Relaxed surfaces of Ni3GaH (Pm-3m)

Miller indices refer to the conventional cell with roughly a = 3.6 Å. A slab's termination, or an adsorbate's site, needn't be the most stable one. Unless it was free, the lattice is the bulk crystal's, which may come from another functional.

A (111) slab (6 Ga, 6 H and 18 Ni atoms), relaxed in r2SCAN with the first 10 atoms held:
30
Lattice="5.0726 0 0 2.5363 4.393 0 0 0 25.3699" pbc="T T F"
H 2.536 1.464 11.132
Ni 1.268 0.732 12.167
Ni 3.804 0.732 12.167
Ni 2.536 2.929 12.167
Ga 5.073 2.929 12.167
H 0 0 13.203
Ga 2.536 1.464 14.238
Ni 5.073 1.464 14.238
Ni 3.804 3.661 14.238
Ni 6.341 3.661 14.238
H 0 0 7.123
Ga 2.536 1.464 7.987
Ni 5.073 1.412 8.07
Ni 3.759 3.687 8.07
Ni 6.386 3.687 8.07
H 5.073 2.929 8.833
Ga 0 0 10.114
Ni 3.807 2.198 10.099
Ni 6.339 2.198 10.099
Ni 5.073 4.391 10.099
H 5.073 2.929 15.288
Ga 0 0 16.293
Ni 3.807 2.198 16.303
Ni 6.338 2.198 16.303
Ni 5.073 4.39 16.303
H 2.536 1.464 17.47
Ni 1.236 0.713 18.312
Ni 3.837 0.713 18.312
Ni 2.536 2.966 18.312
Ga 5.073 2.929 18.445

A (111) slab (12 Ga, 12 H and 36 Ni atoms), relaxed in r2SCAN:
60
Lattice="5.0726 0 0 0 8.7861 0 0 0 26.4054" pbc="T T F"
H 0 8.774 7.109
Ga 0 2.941 7.973
Ga 2.536 7.298 7.974
Ni 1.22 0.711 8.052
Ni 3.853 0.711 8.052
Ni 2.536 2.969 8.103
Ni 1.296 5.096 8.114
Ni 3.776 5.096 8.114
Ni 0 7.368 8.057
H 2.536 1.411 8.847
H 0 5.909 8.914
Ga 0 0 10.106
Ni 2.536 0.003 10.084
Ni 1.266 2.194 10.097
Ni 3.807 2.194 10.097
Ni 0 4.386 10.116
Ga 2.536 4.391 10.127
Ni 1.267 6.592 10.103
Ni 3.806 6.592 10.103
H 0 2.925 11.123
H 2.536 7.324 11.112
Ga 2.536 1.465 12.15
Ni 0 1.465 12.167
Ni 1.265 3.657 12.177
Ni 3.808 3.657 12.177
Ga 0 5.857 12.16
Ni 2.536 5.86 12.174
Ni 1.269 8.055 12.165
Ni 3.804 8.055 12.165
H 2.536 4.395 13.206
H 0 8.784 13.2
Ni 1.271 0.736 14.228
Ni 3.801 0.736 14.228
Ni 2.536 2.928 14.238
Ni 1.267 5.124 14.24
Ni 3.805 5.124 14.24
Ni 0 7.319 14.232
Ga 2.536 7.322 14.245
Ga 0 2.928 14.255
H 2.536 1.468 15.282
H 0 5.855 15.293
Ga 0 0.002 16.279
Ni 2.536 0.007 16.289
Ni 1.271 2.199 16.308
Ni 3.802 2.199 16.308
Ni 0 4.39 16.321
Ga 2.536 4.393 16.3
Ni 1.27 6.587 16.302
Ni 3.803 6.587 16.302
H 2.536 7.27 17.491
H 0 2.982 17.559
Ni 0 1.424 18.302
Ni 2.536 5.812 18.349
Ni 1.24 8.083 18.291
Ni 3.833 8.083 18.291
Ga 2.536 1.452 18.432
Ni 1.317 3.682 18.354
Ni 3.756 3.682 18.354
Ga 0 5.881 18.432
H 2.536 4.405 19.297

A (100) slab (4 Ga, 4 H and 12 Ni atoms), relaxed in r2SCAN with the first 10 atoms held:
20
Lattice="3.5869 0 0 0 3.5869 0 0 0 26.5341" pbc="T T F"
Ni 1.793 0 10.577
Ni 0 1.793 10.577
H 1.793 1.793 10.577
Ga 0 0 12.37
Ni 1.793 1.793 12.37
Ni 1.793 0 14.164
Ni 0 1.793 14.164
H 1.793 1.793 14.164
Ga 0 0 15.957
Ni 1.793 1.793 15.957
H 1.793 1.793 6.697
Ni 1.793 0 7.106
Ni 0 1.793 7.106
Ga 0 0 8.786
Ni 1.793 1.793 8.782
H 1.793 1.793 17.736
Ni 1.793 0 17.757
Ni 0 1.793 17.757
Ga 0 0 19.516
Ni 1.793 1.793 19.516

A (221) slab (9 Ga, 9 H and 27 Ni atoms), relaxed in r2SCAN with the first 18 atoms held:
45
Lattice="5.0726 0 0 2.5363 7.6089 0 0 0 24.7407" pbc="T T F"
H 2.536 3.382 10.577
Ni 3.804 7.186 10.577
Ni 6.341 7.186 10.577
Ni 2.536 5.073 11.175
Ga 5.073 5.073 11.175
Ni 1.268 2.959 11.773
Ni 3.804 2.959 11.773
H 2.536 6.764 11.773
Ga 2.536 0.845 12.37
Ni 5.073 0.845 12.37
H 5.073 2.536 12.968
Ni 3.804 6.341 12.968
Ni 6.341 6.341 12.968
Ga 2.536 4.227 13.566
Ni 5.073 4.227 13.566
Ni 1.268 2.114 14.164
Ni 3.804 2.114 14.164
H 5.073 5.918 14.164
H 5.073 0.91 7.132
Ga 2.536 2.428 7.708
Ni 5.073 2.467 7.738
Ni 1.223 0.417 8.23
Ni 3.85 0.417 8.23
H 5.073 4.17 8.194
Ga 2.536 5.936 8.761
Ni 5.073 5.888 8.832
H 5.073 7.549 9.187
Ni 3.792 3.851 9.314
Ni 6.354 3.851 9.314
Ni 2.536 1.684 10.024
Ga 5.073 1.701 10.021
Ga 2.536 7.603 14.741
Ni 5.073 7.604 14.748
Ni 3.812 5.485 15.324
Ni 6.333 5.485 15.324
H 2.536 1.726 15.454
Ni 2.536 3.364 15.972
Ga 5.073 3.301 16.058
Ni 1.243 1.211 16.51
Ni 3.829 1.211 16.51
H 2.536 5.042 16.585
Ni 2.536 6.798 17.066
Ga 5.073 6.859 17.216
Ni 3.863 4.769 17.594
Ni 6.282 4.769 17.594

A (211) slab (7 Ga, 7 H and 21 Ni atoms), relaxed in r2SCAN with the first 12 atoms held:
35
Lattice="5.0726 0 0 0 6.2127 0 0 0 24.2304" pbc="T T F"
Ni 1.268 4.142 10.651
Ni 3.804 4.142 10.651
Ni 0 0 11.383
Ga 2.536 0 11.383
H 2.536 3.106 11.383
Ni 1.268 2.071 12.115
Ni 3.804 2.071 12.115
H 0 1.035 12.847
Ga 0 4.142 12.847
Ni 2.536 4.142 12.847
Ni 1.268 0 13.58
Ni 3.804 0 13.58
Ga 0 0.126 7.105
Ni 2.536 6.208 7.151
Ni 1.232 2.102 7.809
Ni 3.841 2.102 7.809
H 2.536 1.136 8.399
Ga 2.536 4.111 8.377
Ni 0 4.175 8.364
Ni 1.275 6.194 9.226
Ni 3.798 6.194 9.226
Ga 0 2.087 9.939
Ni 2.536 2.078 9.93
H 0 5.161 9.895
Ni 0 2.107 14.268
Ga 2.536 2.097 14.277
H 2.536 5.124 14.46
Ni 1.231 4.142 15.064
Ni 3.842 4.142 15.064
Ni 2.536 0.012 15.767
Ga 0 6.158 15.801
H 0 3.141 16.015
Ni 1.266 1.957 16.316
Ni 3.807 1.957 16.316
H 2.536 1.177 17.089
